Relaxed point defects in LuNiB4 (Pbam)

Each is one defect in a periodic cell, named by the atoms that it adds and removes. Nearby atoms may have rearranged, and its site needn't be the most stable one. Unless it was free, the lattice is the bulk crystal's, which may come from another functional.

One interstitial H atom (B32HLu8Ni8), relaxed in r2SCAN with the lattice free:
49
Lattice="0 0 -6.6907 -5.8447 0.0006 10.0361 -0.0012 11.339 -10.0361" pbc="T T T"
Lu -0.732 9.654 -13.383
B -2.253 10.808 -11.701
Ni -0.78 6.672 -10.039
Lu -0.762 9.585 -10.049
B -0.124 3.502 -8.363
B -0.663 5.136 -8.362
B -2.119 6.044 -8.356
B -1.669 7.771 -8.356
B -2.779 9.155 -8.354
B -2.25 10.79 -8.36
Ni -0.78 6.678 -6.684
Lu -3.664 7.377 -6.69
Ni -3.668 10.321 -6.698
B -0.814 0.386 -4.981
B -1.241 2.117 -5.011
B -0.126 3.504 -5.007
B -0.665 5.137 -5.015
B -2.122 6.045 -5.017
B -1.672 7.775 -5.018
B -4.597 9.236 -5.011
B -2.794 9.169 -5.01
B -5.024 10.967 -4.981
Ni -2.176 1.032 -3.314
Lu -2.175 3.969 -3.344
Lu -3.663 7.383 -3.344
Ni -3.662 10.32 -3.314
B -0.797 0.375 -1.691
B -1.249 2.11 -1.664
B -3.059 2.197 -1.663
B -4.169 3.582 -1.665
B -3.718 5.308 -1.666
B -5.174 6.216 -1.672
B -5.714 7.85 -1.672
B -4.589 9.243 -1.664
B -5.041 10.977 -1.691
Ni -2.17 1.031 -0.007
Lu -2.174 3.975 0.001
Ni -5.058 4.674 0.007
B -3.585 0.544 1.68
B -3.044 2.183 1.68
B -4.166 3.578 1.673
B -3.716 5.307 1.674
B -5.172 6.215 1.676
B -5.712 7.848 1.684
Lu -5.075 1.767 3.333
Ni -5.058 4.68 3.343
H -5.841 0.007 3.979
B -3.588 0.562 5.021
Lu -5.106 1.698 6.689
